Relaxed point defects in MgZnSe6Al2Te2Ga2 (P-3m1)

Each is one defect in a periodic cell, named by the atoms that it adds and removes. Nearby atoms may have rearranged, and its site needn't be the most stable one. Unless it was free, the lattice is the bulk crystal's, which may come from another functional.

One Se vacancy (Al14Ga14Mg7Se41Te14Zn7, charge +2), loosely relaxed in r2SCAN+rVV10:
97
Lattice="1.9808 10.2925 0 9.904 3.4308 0 3.9616 0 -26.1692" pbc="T T T"
Mg 5.945 3.438 -26.161
Mg 9.894 3.43 -26.162
Mg 11.892 6.849 -26.161
Mg 7.931 6.872 -26.162
Mg 9.912 10.286 -26.162
Mg 15.842 13.719 -26.159
Se 5.947 5.725 -24.774
Se 9.907 5.717 -24.754
Se 11.893 9.14 -24.773
Se 13.861 12.577 -24.772
Se 7.906 2.274 -24.721
Se 13.891 5.703 -24.714
Se 7.928 9.173 -24.716
Al 5.924 5.714 -22.502
Al 9.895 5.718 -22.478
Al 11.876 9.154 -22.501
Al 13.861 12.575 -22.5
Al 3.872 2.329 -22.444
Al 7.989 2.333 -22.45
Al 7.92 9.059 -22.445
Se 7.91 4.6 -21.45
Se 5.915 7.983 -21.457
Se 13.856 8.028 -21.452
Se 11.903 11.42 -21.456
Se 5.941 1.139 -21.389
Se 11.856 4.55 -21.444
Se 9.929 7.99 -21.444
Ga 5.969 1.143 -18.655
Te 8.154 2.417 -18.256
Te 3.772 2.409 -18.227
Te 7.925 8.913 -18.245
Te 5.939 5.724 -18.026
Te 11.905 9.178 -18.019
Te 13.882 12.577 -18.018
Te 9.911 5.729 -17.915
Ga 11.946 4.539 -16.722
Ga 3.996 4.579 -16.727
Ga 7.88 4.561 -16.727
Ga 5.949 8.02 -16.726
Ga 9.937 8.066 -16.728
Ga 11.891 11.425 -16.723
Se 7.815 4.368 -14.414
Se 4.005 4.511 -14.4
Se 12.092 4.603 -14.404
Se 5.997 8.085 -14.4
Se 9.774 8.164 -14.411
Se 11.777 11.461 -14.401
Zn 3.954 6.881 -13.5
Zn 10.032 3.534 -13.365
Zn 7.926 6.679 -13.391
Zn 11.742 6.951 -13.372
Zn 9.989 10.211 -12.373
Zn 5.822 10.259 -12.385
Zn 5.956 3.542 -12.348
Se 9.894 5.72 -11.909
Se 3.931 2.322 -11.706
Se 7.967 2.285 -11.713
Se 5.931 5.855 -11.727
Se 3.843 9.061 -11.745
Se 7.9 9.117 -11.724
Se 12.01 9.082 -11.737
Ga 9.876 5.706 -9.569
Ga 7.89 2.255 -9.352
Ga 5.934 5.735 -9.388
Ga 3.911 9.123 -9.402
Ga 11.891 9.108 -9.395
Ga 7.898 9.163 -9.364
Ga 3.97 2.274 -9.345
Te 1.925 1.144 -8.189
Te 7.949 4.576 -8.173
Te 9.889 7.944 -8.184
Te 3.975 4.564 -8.093
Te 5.916 8.014 -8.106
Te 7.915 11.415 -8.051
Te 11.866 11.389 -8.104
Se 3.963 2.289 -4.674
Se 1.988 5.72 -4.681
Se 5.951 5.72 -4.679
Se 9.914 5.718 -4.677
Se 7.933 9.148 -4.675
Se 3.97 9.157 -4.676
Se 9.912 12.585 -4.674
Al 1.99 1.143 -3.653
Al 3.973 4.574 -3.664
Al 7.937 4.577 -3.662
Al 5.951 8.004 -3.664
Al 9.919 7.999 -3.665
Al 7.932 11.435 -3.666
Al 11.9 11.434 -3.667
Se 1.981 1.143 -1.361
Se 3.961 4.576 -1.375
Se 7.924 4.572 -1.373
Se 1.988 8.008 -1.379
Se 5.944 8.005 -1.376
Se 9.902 7.996 -1.377
Se 7.918 11.44 -1.379
Mg 9.906 10.291 -0.013

One Se vacancy (Al14Ga14Mg7Se41Te14Zn7, charge -2), loosely relaxed in r2SCAN+rVV10:
97
Lattice="1.9808 10.2925 0 9.904 3.4308 0 3.9616 0 -26.1692" pbc="T T T"
Mg 11.805 6.875 -26.063
Mg 5.889 3.393 -25.971
Mg 13.817 3.434 -26.024
Mg 7.872 6.812 -26.046
Mg 9.821 10.316 -25.978
Mg 13.823 10.291 -26.006
Mg 9.824 3.391 -25.925
Se 5.909 5.726 -24.664
Se 9.869 5.695 -24.678
Se 13.743 5.754 -24.738
Se 7.881 9.066 -24.724
Se 11.85 9.158 -24.681
Se 13.847 12.579 -24.673
Se 7.757 2.218 -24.504
Al 6.578 1.483 -22.544
Al 4.184 2.466 -22.417
Al 9.941 5.667 -22.354
Al 8.271 9.212 -22.4
Al 12.022 9.283 -22.366
Al 6.115 5.843 -22.348
Al 13.938 12.576 -22.346
Se 12.017 4.606 -21.465
Se 6.129 8.158 -21.454
Se 10.14 7.935 -21.418
Se 13.969 8.155 -21.419
Se 12.071 11.434 -21.35
Se 7.968 4.722 -21.348
Te 4.026 2.322 -18.1
Te 7.958 2.318 -18.141
Te 9.965 5.749 -18.113
Te 5.993 5.766 -18.118
Te 7.984 9.192 -18.1
Te 11.936 9.175 -18.112
Te 13.921 12.619 -18.118
Ga 11.933 11.468 -16.85
Ga 4.024 4.616 -16.827
Ga 7.976 4.607 -16.85
Ga 11.942 4.598 -16.825
Ga 5.996 8.041 -16.827
Ga 9.972 8.028 -16.819
Ga 7.989 11.47 -16.799
Se 3.99 4.579 -14.489
Se 7.948 4.585 -14.507
Se 11.921 4.6 -14.486
Se 5.971 8.031 -14.488
Se 9.92 8.023 -14.481
Se 7.945 11.452 -14.467
Se 11.896 11.451 -14.509
Zn 5.979 3.435 -13.188
Zn 9.941 3.44 -13.239
Zn 3.985 6.862 -13.245
Zn 7.941 6.862 -13.206
Zn 11.897 6.88 -13.201
Zn 5.954 10.299 -13.178
Zn 9.915 10.297 -13.18
Se 3.982 2.292 -11.853
Se 7.959 2.287 -11.86
Se 5.961 5.718 -11.867
Se 9.924 5.712 -11.87
Se 3.98 9.135 -11.87
Se 7.941 9.142 -11.85
Se 11.909 9.153 -11.867
Ga 3.961 2.275 -9.532
Ga 7.918 2.278 -9.537
Ga 5.934 5.712 -9.542
Ga 9.899 5.707 -9.547
Ga 3.961 9.139 -9.547
Ga 7.925 9.142 -9.528
Ga 11.878 9.14 -9.543
Te 1.978 1.125 -8.242
Te 3.962 4.563 -8.238
Te 7.923 4.564 -8.241
Te 5.943 7.994 -8.235
Te 9.909 7.987 -8.234
Te 7.929 11.424 -8.223
Te 11.892 11.422 -8.239
Se 3.923 2.278 -4.625
Se 1.956 5.702 -4.632
Se 5.895 5.704 -4.634
Se 9.857 5.714 -4.641
Se 3.922 9.137 -4.646
Se 7.884 9.157 -4.628
Se 9.854 12.563 -4.635
Al 1.935 1.127 -3.598
Al 3.93 4.552 -3.569
Al 7.885 4.557 -3.593
Al 5.911 7.99 -3.6
Al 9.872 7.999 -3.594
Al 7.881 11.433 -3.56
Al 11.847 11.421 -3.6
Se 1.917 1.134 -1.334
Se 3.911 4.524 -1.293
Se 7.847 4.554 -1.328
Se 1.93 7.992 -1.334
Se 5.881 8.009 -1.333
Se 9.862 8.01 -1.328
Se 7.854 11.437 -1.284

One Se vacancy (Al14Ga14Mg7Se41Te14Zn7, charge +1, atomic moments summing to 0.6 μB), loosely relaxed in r2SCAN+rVV10:
97
Lattice="1.9808 10.2925 0 9.904 3.4308 0 3.9616 0 -26.1692" pbc="T T T"
Mg 5.947 3.437 -26.158
Mg 9.905 3.434 -26.164
Mg 7.931 6.866 -26.161
Mg 11.89 6.856 -26.158
Mg 5.942 10.29 -26.156
Mg 9.911 10.289 -26.16
Se 7.928 2.287 -24.761
Se 5.949 5.724 -24.774
Se 9.91 5.718 -24.759
Se 11.893 9.146 -24.776
Se 13.868 12.579 -24.773
Se 13.879 5.714 -24.746
Se 7.93 9.155 -24.748
Al 3.907 2.317 -22.467
Al 7.977 2.328 -22.482
Al 5.933 5.717 -22.494
Al 9.903 5.719 -22.476
Al 7.93 9.091 -22.469
Al 11.884 9.155 -22.496
Al 13.867 12.58 -22.494
Se 5.958 1.146 -21.504
Se 7.919 4.595 -21.464
Se 11.874 4.56 -21.458
Se 5.933 7.993 -21.473
Se 9.929 7.996 -21.463
Se 13.861 8.02 -21.466
Se 11.901 11.428 -21.476
Ga 5.882 1.073 -18.628
Te 8.105 2.419 -18.224
Te 7.976 8.807 -18.16
Te 3.731 2.484 -18.142
Te 5.88 5.69 -17.985
Te 11.871 9.232 -17.979
Te 13.916 12.567 -18.007
Te 9.94 5.657 -17.888
Ga 7.864 4.547 -16.741
Ga 11.966 4.517 -16.72
Ga 3.927 4.61 -16.671
Ga 5.959 7.977 -16.732
Ga 9.97 7.992 -16.709
Ga 11.855 11.491 -16.734
Se 7.809 4.376 -14.408
Se 12.093 4.594 -14.391
Se 6.003 8.084 -14.396
Se 9.8 8.157 -14.387
Se 11.776 11.474 -14.395
Se 3.996 4.543 -14.34
Zn 3.955 6.908 -13.481
Zn 10.02 3.533 -13.39
Zn 7.939 6.69 -13.418
Zn 11.751 6.941 -13.362
Zn 5.954 3.57 -12.398
Zn 10.008 10.217 -12.4
Zn 5.818 10.252 -12.435
Se 9.897 5.714 -11.898
Se 3.944 2.317 -11.71
Se 7.956 2.292 -11.713
Se 5.949 5.867 -11.705
Se 3.847 9.066 -11.729
Se 7.906 9.133 -11.727
Se 12.012 9.09 -11.703
Ga 9.872 5.7 -9.569
Ga 3.972 2.275 -9.358
Ga 7.881 2.253 -9.36
Ga 5.934 5.735 -9.379
Ga 3.913 9.118 -9.395
Ga 11.883 9.111 -9.375
Ga 7.896 9.165 -9.372
Te 1.931 1.146 -8.188
Te 7.947 4.57 -8.165
Te 9.879 7.939 -8.175
Te 3.975 4.557 -8.085
Te 5.92 8.017 -8.095
Te 11.858 11.395 -8.092
Te 7.909 11.414 -8.048
Se 3.964 2.29 -4.681
Se 1.987 5.721 -4.687
Se 5.95 5.722 -4.683
Se 9.913 5.72 -4.68
Se 7.934 9.15 -4.68
Se 3.969 9.156 -4.68
Se 9.91 12.586 -4.68
Al 1.99 1.144 -3.66
Al 3.972 4.574 -3.67
Al 7.935 4.577 -3.667
Al 5.953 8.005 -3.669
Al 9.919 8.001 -3.668
Al 7.932 11.435 -3.669
Al 11.896 11.435 -3.671
Se 1.981 1.145 -1.373
Se 3.963 4.577 -1.385
Se 7.927 4.575 -1.382
Se 1.986 8.008 -1.386
Se 5.945 8.006 -1.384
Se 9.905 8.002 -1.383
Se 7.922 11.439 -1.385
Mg 9.908 10.294 -0.002

One Se vacancy (Al14Ga14Mg7Se41Te14Zn7, charge -1, atomic moments summing to 0.4 μB), relaxed in r2SCAN+rVV10:
97
Lattice="1.9808 10.2925 0 9.904 3.4308 0 3.9616 0 -26.1692" pbc="T T T"
Mg 5.988 3.44 -26.093
Mg 9.886 3.439 -26.083
Mg 13.848 10.286 -26.067
Mg 9.931 10.38 -26.098
Se 9.899 5.734 -24.751
Se 13.849 5.707 -24.763
Se 5.961 5.756 -24.732
Se 11.883 9.133 -24.742
Se 7.898 9.207 -24.711
Se 13.848 12.594 -24.747
Se 7.809 2.244 -24.537
Al 6.073 1.191 -23.368
Al 3.931 2.332 -22.389
Al 6.093 5.74 -22.399
Al 9.849 5.702 -22.41
Al 11.999 9.264 -22.412
Al 13.852 12.532 -22.412
Al 8.058 9.086 -22.32
Se 11.882 4.562 -21.478
Se 10.063 7.979 -21.456
Se 13.94 8.032 -21.477
Se 6.003 8.056 -21.469
Se 7.961 4.739 -21.37
Se 12.049 11.39 -21.392
Te 7.952 2.317 -18.07
Te 4.007 2.316 -18.027
Te 9.957 5.748 -18.032
Te 5.974 5.758 -18.038
Te 7.967 9.186 -18.025
Te 11.923 9.17 -18.033
Te 13.908 12.616 -18.034
Ga 7.966 4.597 -16.767
Ga 11.919 11.463 -16.768
Ga 4.009 4.607 -16.743
Ga 11.931 4.595 -16.734
Ga 5.982 8.033 -16.741
Ga 9.958 8.025 -16.738
Ga 7.982 11.469 -16.734
Se 3.982 4.588 -14.41
Se 7.944 4.589 -14.43
Se 11.92 4.592 -14.402
Se 5.97 8.031 -14.408
Se 9.922 8.029 -14.405
Se 7.952 11.453 -14.402
Se 11.913 11.458 -14.432
Zn 5.973 3.436 -13.121
Zn 9.934 3.448 -13.141
Zn 3.996 6.873 -13.143
Zn 7.946 6.864 -13.127
Zn 11.896 6.876 -13.119
Zn 5.977 10.303 -13.074
Zn 9.943 10.316 -13.11
Se 3.989 2.297 -11.783
Se 7.961 2.299 -11.79
Se 5.973 5.719 -11.795
Se 9.93 5.72 -11.791
Se 3.989 9.151 -11.792
Se 7.965 9.151 -11.785
Se 11.922 9.156 -11.792
Ga 3.973 2.291 -9.464
Ga 7.934 2.289 -9.47
Ga 5.958 5.72 -9.475
Ga 9.917 5.721 -9.471
Ga 3.973 9.147 -9.471
Ga 11.895 9.149 -9.472
Ga 7.933 9.152 -9.466
Te 1.999 1.137 -8.172
Te 3.981 4.575 -8.172
Te 7.943 4.572 -8.17
Te 5.961 8 -8.171
Te 9.92 8.002 -8.169
Te 7.94 11.432 -8.166
Te 11.901 11.431 -8.17
Se 3.956 2.286 -4.684
Se 1.986 5.717 -4.69
Se 5.929 5.734 -4.693
Se 9.901 5.73 -4.69
Se 3.953 9.16 -4.695
Se 7.923 9.164 -4.674
Se 9.895 12.585 -4.692
Al 1.972 1.144 -3.657
Al 3.965 4.567 -3.669
Al 7.92 4.582 -3.689
Al 5.939 8.017 -3.669
Al 9.91 8.012 -3.654
Al 11.886 11.436 -3.678
Al 7.92 11.446 -3.65
Se 1.948 1.141 -1.376
Se 3.968 4.55 -1.383
Se 7.874 4.601 -1.409
Se 1.964 7.985 -1.396
Se 9.908 8.008 -1.376
Se 5.903 8.058 -1.387
Se 7.93 11.466 -1.367
Mg 9.82 3.413 -0.034
Mg 3.956 6.825 -0.002
Mg 7.868 6.903 -0.017

One Te vacancy (Al14Ga14Mg7Se42Te13Zn7, charge -2), loosely relaxed in r2SCAN+rVV10:
97
Lattice="1.9808 10.2925 0 9.904 3.4308 0 3.9616 0 -26.1692" pbc="T T T"
Mg 5.94 3.437 -26.11
Mg 9.896 3.435 -26.092
Mg 7.916 6.865 -26.09
Mg 11.869 6.868 -26.106
Mg 5.935 10.29 -26.109
Mg 9.895 10.298 -26.094
Mg 13.856 10.297 -26.098
Se 7.911 2.293 -24.7
Se 5.932 5.718 -24.703
Se 9.895 5.722 -24.694
Se 13.858 5.721 -24.738
Se 7.912 9.153 -24.698
Se 11.875 9.154 -24.705
Se 13.859 12.584 -24.705
Al 3.931 2.289 -22.44
Al 7.891 2.3 -22.392
Al 5.91 5.712 -22.396
Al 9.877 5.728 -22.385
Al 7.884 9.151 -22.39
Al 11.85 9.159 -22.398
Al 13.837 12.585 -22.398
Se 5.898 1.154 -21.411
Se 7.896 4.579 -21.396
Se 11.878 4.584 -21.417
Se 5.905 7.993 -21.406
Se 9.877 8.014 -21.405
Se 13.83 7.985 -21.419
Se 11.858 11.447 -21.406
Te 7.808 9.017 -18.067
Te 7.683 2.249 -17.971
Te 5.703 5.489 -17.956
Te 10.021 5.7 -18.001
Te 11.839 9.321 -18.024
Te 13.895 12.898 -17.941
Ga 5.39 1.103 -16.815
Ga 2.872 1.694 -16.782
Ga 3.575 4.15 -16.791
Ga 7.923 4.598 -16.823
Ga 5.766 7.886 -16.839
Ga 9.86 8.026 -16.837
Ga 11.836 11.645 -16.764
Se 3.991 4.63 -14.461
Se 7.96 4.564 -14.457
Se 11.994 4.621 -14.54
Se 5.96 7.989 -14.483
Se 9.96 7.991 -14.485
Se 8.034 11.381 -14.474
Se 11.926 11.48 -14.422
Zn 6.015 10.363 -13.37
Zn 5.94 3.383 -13.348
Zn 12.057 6.798 -13.257
Zn 7.968 6.854 -13.219
Zn 9.974 10.238 -13.174
Zn 4.043 6.887 -13.095
Zn 9.9 3.389 -13.043
Se 9.977 5.699 -11.855
Se 7.924 2.247 -11.802
Se 4.047 2.262 -11.789
Se 5.999 5.682 -11.819
Se 7.958 9.115 -11.838
Se 11.944 9.118 -11.822
Se 4.033 9.174 -11.821
Ga 3.987 2.279 -9.499
Ga 7.915 2.27 -9.498
Ga 5.943 5.707 -9.514
Ga 9.915 5.683 -9.541
Ga 3.968 9.14 -9.512
Ga 7.929 9.12 -9.536
Ga 11.883 9.142 -9.515
Te 1.995 1.126 -8.195
Te 3.97 4.564 -8.185
Te 7.937 4.558 -8.197
Te 5.956 7.989 -8.197
Te 9.916 7.964 -8.214
Te 7.94 11.389 -8.179
Te 11.899 11.419 -8.192
Se 3.969 2.294 -4.656
Se 1.986 5.723 -4.659
Se 5.948 5.723 -4.657
Se 9.909 5.724 -4.657
Se 3.968 9.152 -4.655
Se 7.928 9.153 -4.656
Se 9.91 12.584 -4.655
Al 1.991 1.145 -3.65
Al 3.97 4.577 -3.647
Al 7.932 4.576 -3.647
Al 5.952 8.005 -3.645
Al 9.913 8.008 -3.648
Al 7.933 11.436 -3.645
Al 11.894 11.435 -3.646
Se 1.976 1.146 -1.356
Se 3.958 4.581 -1.352
Se 7.912 4.576 -1.354
Se 1.974 8.004 -1.352
Se 5.931 8.012 -1.35
Se 9.895 8.011 -1.354
Se 7.914 11.441 -1.35

One Te vacancy (Al14Ga14Mg7Se42Te13Zn7, charge -1, atomic moments summing to 0.6 μB), loosely relaxed in r2SCAN+rVV10:
97
Lattice="1.9808 10.2925 0 9.904 3.4308 0 3.9616 0 -26.1692" pbc="T T T"
Mg 5.936 3.436 -26.121
Mg 9.893 3.435 -26.109
Mg 13.856 3.43 -26.121
Mg 7.914 6.865 -26.108
Mg 11.87 6.867 -26.119
Mg 9.893 10.298 -26.11
Mg 13.854 10.296 -26.111
Se 7.911 2.292 -24.71
Se 5.931 5.718 -24.714
Se 9.895 5.722 -24.709
Se 13.856 5.721 -24.739
Se 7.912 9.153 -24.71
Se 11.873 9.153 -24.715
Se 13.856 12.584 -24.717
Al 3.934 2.29 -22.447
Al 7.897 2.299 -22.411
Al 5.911 5.714 -22.416
Al 9.881 5.725 -22.411
Al 7.885 9.153 -22.411
Al 11.858 9.156 -22.417
Al 13.84 12.583 -22.419
Se 5.907 1.153 -21.416
Se 7.9 4.581 -21.41
Se 11.878 4.58 -21.424
Se 5.91 7.995 -21.414
Se 9.879 8.013 -21.42
Se 13.837 7.986 -21.418
Se 11.862 11.441 -21.415
Te 7.801 9.052 -18.056
Te 7.752 2.246 -17.987
Te 5.808 5.503 -17.981
Te 10.079 5.74 -17.987
Te 11.932 9.255 -18.005
Te 13.914 12.867 -17.946
Ga 5.472 1.153 -16.821
Ga 3.736 4.15 -16.776
Ga 7.993 4.579 -16.788
Ga 12.642 5.069 -16.78
Ga 5.793 7.879 -16.797
Ga 9.878 8.075 -16.806
Ga 11.874 11.599 -16.728
Se 3.972 4.598 -14.458
Se 11.957 4.615 -14.528
Se 5.936 7.984 -14.456
Se 9.936 8.009 -14.467
Se 7.972 11.402 -14.492
Se 7.956 4.559 -14.439
Se 11.908 11.481 -14.395
Zn 5.921 3.398 -13.292
Zn 5.972 10.363 -13.32
Zn 7.951 6.849 -13.212
Zn 12.009 6.788 -13.229
Zn 9.966 10.231 -13.116
Zn 9.87 3.39 -12.985
Zn 4.011 6.91 -13.046
Se 7.937 9.122 -11.857
Se 7.898 2.238 -11.807
Se 4.022 2.267 -11.795
Se 5.975 5.687 -11.831
Se 9.952 5.706 -11.846
Se 11.939 9.112 -11.822
Se 4.011 9.188 -11.811
Ga 3.98 2.278 -9.496
Ga 7.908 2.261 -9.492
Ga 5.933 5.704 -9.518
Ga 9.916 5.691 -9.527
Ga 3.966 9.147 -9.496
Ga 7.928 9.13 -9.543
Ga 11.895 9.137 -9.506
Te 1.994 1.131 -8.19
Te 3.975 4.56 -8.185
Te 7.929 4.557 -8.219
Te 5.959 7.988 -8.215
Te 9.91 7.977 -8.224
Te 7.929 11.388 -8.183
Te 11.896 11.418 -8.199
Se 3.966 2.294 -4.664
Se 1.982 5.725 -4.668
Se 5.944 5.723 -4.666
Se 9.905 5.725 -4.665
Se 3.964 9.153 -4.665
Se 7.925 9.153 -4.665
Se 9.905 12.584 -4.665
Al 1.987 1.146 -3.654
Al 3.966 4.577 -3.652
Al 7.929 4.576 -3.652
Al 5.949 8.006 -3.651
Al 9.911 8.009 -3.652
Al 11.89 11.437 -3.651
Al 7.93 11.436 -3.649
Se 1.971 1.147 -1.362
Se 3.953 4.58 -1.359
Se 7.91 4.577 -1.361
Se 1.97 8.005 -1.358
Se 5.929 8.012 -1.359
Se 9.893 8.011 -1.36
Se 7.912 11.441 -1.357

One Mg vacancy (Al14Ga14Mg6Se42Te14Zn7, charge -2), relaxed in r2SCAN+rVV10:
97
Lattice="1.9808 10.2925 0 9.904 3.4308 0 3.9616 0 -26.1692" pbc="T T T"
Mg 11.944 6.79 -26.163
Mg 13.905 10.38 -26.165
Se 7.962 2.295 -24.783
Se 13.871 5.633 -24.774
Se 5.938 5.677 -24.782
Se 9.882 5.744 -24.78
Se 11.891 9.15 -24.791
Se 7.857 9.181 -24.775
Se 13.941 12.624 -24.776
Al 3.958 2.313 -22.536
Al 7.901 2.268 -22.506
Al 5.932 5.733 -22.505
Al 9.92 5.708 -22.503
Al 7.945 9.131 -22.536
Al 11.88 9.145 -22.514
Al 13.835 12.561 -22.538
Se 5.945 1.139 -21.462
Se 7.922 4.564 -21.485
Se 11.879 4.567 -21.464
Se 5.945 7.992 -21.466
Se 9.927 7.983 -21.455
Se 13.864 8.024 -21.456
Se 11.857 11.415 -21.459
Te 3.966 2.297 -18.024
Te 7.93 2.299 -18.021
Te 5.946 5.727 -18.023
Te 9.908 5.729 -18.024
Te 7.925 9.159 -18.027
Te 11.892 9.158 -18.019
Te 13.868 12.59 -18.026
Ga 3.975 4.577 -16.726
Ga 7.935 4.581 -16.728
Ga 11.894 4.578 -16.73
Ga 5.951 8.01 -16.732
Ga 9.911 8.012 -16.731
Ga 7.934 11.441 -16.731
Ga 11.898 11.439 -16.727
Se 3.962 4.575 -14.397
Se 7.921 4.58 -14.398
Se 11.881 4.582 -14.399
Se 5.937 8.007 -14.401
Se 9.897 8.012 -14.4
Se 7.915 11.441 -14.4
Se 11.882 11.441 -14.397
Zn 5.951 3.427 -13.077
Zn 9.908 3.437 -13.082
Zn 3.966 6.853 -13.082
Zn 7.923 6.861 -13.085
Zn 11.88 6.87 -13.088
Zn 5.939 10.287 -13.088
Zn 9.895 10.296 -13.093
Se 3.964 2.282 -11.773
Se 7.931 2.283 -11.77
Se 5.95 5.711 -11.769
Se 9.91 5.716 -11.769
Se 3.965 9.142 -11.771
Se 7.926 9.143 -11.773
Se 11.885 9.148 -11.774
Ga 3.949 2.283 -9.443
Ga 7.912 2.281 -9.439
Ga 5.935 5.711 -9.438
Ga 9.896 5.714 -9.438
Ga 3.952 9.145 -9.44
Ga 7.913 9.141 -9.442
Ga 11.872 9.146 -9.444
Te 3.954 4.565 -8.152
Te 1.978 1.133 -8.144
Te 7.922 4.563 -8.144
Te 5.939 7.995 -8.147
Te 9.901 7.996 -8.147
Te 7.916 11.423 -8.15
Te 11.881 11.425 -8.146
Se 3.994 2.304 -4.719
Se 1.988 5.694 -4.72
Se 5.925 5.737 -4.715
Se 9.91 5.725 -4.712
Se 3.974 9.152 -4.714
Se 7.934 9.152 -4.691
Se 9.907 12.577 -4.712
Al 3.972 4.572 -3.661
Al 5.934 8.013 -3.672
Al 9.923 7.983 -3.67
Al 7.95 11.449 -3.669
Al 2.02 1.156 -3.638
Al 7.912 4.586 -3.641
Al 11.897 11.405 -3.64
Se 1.909 1.099 -1.4
Se 7.992 4.541 -1.401
Se 3.959 4.572 -1.383
Se 5.967 7.976 -1.395
Se 9.911 8.044 -1.393
Se 1.979 8.088 -1.402
Se 7.888 11.425 -1.393
Mg 1.944 3.343 -0.009
Mg 6.036 3.444 -0.009
Mg 3.905 6.932 -0.01
Mg 5.851 10.279 0.001

One Mg vacancy (Al14Ga14Mg6Se42Te14Zn7, charge -1, atomic moments summing to 0.6 μB), relaxed in r2SCAN+rVV10:
97
Lattice="1.9808 10.2925 0 9.904 3.4308 0 3.9616 0 -26.1692" pbc="T T T"
Mg 13.908 10.384 -26.163
Mg 9.831 10.244 -26.148
Se 7.941 2.281 -24.79
Se 13.836 5.633 -24.769
Se 5.917 5.681 -24.784
Se 9.874 5.755 -24.777
Se 7.802 9.196 -24.78
Se 11.895 9.162 -24.786
Se 13.901 12.651 -24.767
Al 3.948 2.307 -22.506
Al 7.896 2.273 -22.498
Al 5.924 5.734 -22.493
Al 9.907 5.712 -22.49
Al 7.933 9.132 -22.527
Al 11.878 9.148 -22.498
Al 13.835 12.576 -22.501
Se 5.941 1.139 -21.471
Se 7.912 4.567 -21.491
Se 11.872 4.575 -21.458
Se 5.935 7.994 -21.469
Se 9.918 7.991 -21.468
Se 13.86 8.019 -21.46
Se 11.86 11.422 -21.466
Te 3.967 2.3 -18.017
Te 7.931 2.302 -18.014
Te 5.947 5.728 -18.016
Te 9.909 5.729 -18.015
Te 7.929 9.163 -18.018
Te 11.894 9.163 -18.013
Te 13.867 12.591 -18.018
Ga 3.975 4.579 -16.72
Ga 7.934 4.582 -16.721
Ga 11.896 4.58 -16.723
Ga 5.953 8.012 -16.727
Ga 9.915 8.013 -16.726
Ga 7.936 11.444 -16.724
Ga 11.898 11.443 -16.719
Se 3.962 4.576 -14.394
Se 7.921 4.581 -14.395
Se 11.881 4.582 -14.397
Se 5.937 8.007 -14.399
Se 9.897 8.012 -14.399
Se 7.915 11.442 -14.397
Se 11.882 11.442 -14.393
Zn 5.951 3.428 -13.075
Zn 9.907 3.437 -13.081
Zn 3.966 6.853 -13.081
Zn 7.923 6.861 -13.085
Zn 11.881 6.87 -13.09
Zn 5.939 10.286 -13.089
Zn 9.895 10.295 -13.096
Se 3.965 2.281 -11.778
Se 7.931 2.281 -11.774
Se 5.95 5.71 -11.771
Se 9.91 5.715 -11.771
Se 3.965 9.14 -11.774
Se 7.925 9.142 -11.776
Se 11.885 9.146 -11.777
Ga 3.949 2.279 -9.452
Ga 11.873 9.143 -9.451
Ga 7.911 2.279 -9.447
Ga 5.932 5.71 -9.444
Ga 9.893 5.71 -9.444
Ga 3.952 9.142 -9.447
Ga 7.913 9.141 -9.449
Te 1.979 1.131 -8.153
Te 3.953 4.559 -8.158
Te 7.917 4.56 -8.152
Te 5.939 7.993 -8.155
Te 9.901 7.993 -8.156
Te 7.917 11.421 -8.157
Te 11.88 11.422 -8.155
Se 3.994 2.296 -4.708
Se 1.993 5.701 -4.714
Se 5.934 5.728 -4.709
Se 9.915 5.726 -4.705
Se 3.979 9.144 -4.714
Se 7.939 9.152 -4.685
Se 9.911 12.582 -4.707
Al 2.017 1.144 -3.674
Al 3.975 4.571 -3.676
Al 5.946 8.006 -3.685
Al 9.928 7.986 -3.682
Al 7.958 11.446 -3.677
Al 11.901 11.412 -3.668
Al 7.918 4.588 -3.647
Se 1.949 1.069 -1.408
Se 8.049 4.525 -1.394
Se 3.955 4.558 -1.388
Se 5.977 7.966 -1.398
Se 9.934 8.038 -1.391
Se 2.015 8.088 -1.405
Se 7.91 11.439 -1.385
Mg 1.943 3.336 -0.012
Mg 6.02 3.477 -0.026
Mg 7.967 6.801 -0.005
Mg 3.923 6.92 0.001
